Relaxed structures: Fm-3m Au(100) on I4/mcm AgAuF4(101)

8 cells of Au(100) on 2 of AgAuF4(101), with [03-1] along [1-1-1]; the film is strained by +4.7% and −3.3% in the plane and −1.5% along its normal. The learned potential PET-MAD placed the film on the substrate, for up to three pairs of terminations. DFT then relaxed up to 6 Å on each side of the interface, with the rest of the substrate held and the rest of the film rigid, and the same atoms of each slab alone.

The strained slab of Fm-3m Au(100) alone (Au48), relaxed in r2SCAN+rVV10:
48
Lattice="2.8116 6.0894 0 -8.4349 6.0894 0 0 0 24" pbc="T T F"
Au -1.881 2.527 6.99
Au 0.93 2.527 6.991
Au -7.505 5.572 6.99
Au -4.693 5.572 6.99
Au -1.881 5.572 6.99
Au 0.93 5.572 6.99
Au -4.693 8.617 6.99
Au -1.881 8.617 6.99
Au -0.477 1.005 8.977
Au -3.288 4.05 8.977
Au -0.477 4.05 8.977
Au -6.1 7.095 8.977
Au -3.288 7.095 8.977
Au -0.477 7.095 8.977
Au -6.1 10.139 8.977
Au -3.288 10.139 8.977
Au -1.883 2.528 10.99
Au 0.928 2.528 10.99
Au -7.506 5.573 10.99
Au -4.695 5.573 10.99
Au -1.883 5.573 10.99
Au 0.928 5.573 10.99
Au -4.695 8.618 10.99
Au -1.883 8.618 10.99
Au -0.477 1.006 13.012
Au -3.289 4.051 13.012
Au -0.477 4.051 13.012
Au -6.1 7.095 13.012
Au -3.289 7.096 13.012
Au -0.477 7.096 13.012
Au -6.1 10.14 13.012
Au -3.289 10.14 13.012
Au -1.886 2.522 15.054
Au 0.926 2.522 15.054
Au -7.509 5.567 15.054
Au -4.697 5.567 15.054
Au -1.886 5.567 15.054
Au 0.926 5.567 15.054
Au -4.697 8.611 15.054
Au -1.886 8.611 15.054
Au -0.477 1.001 17.064
Au -3.289 4.045 17.064
Au -0.477 4.045 17.064
Au -6.101 7.09 17.064
Au -3.289 7.09 17.064
Au -0.477 7.09 17.064
Au -6.101 10.135 17.064
Au -3.289 10.135 17.064
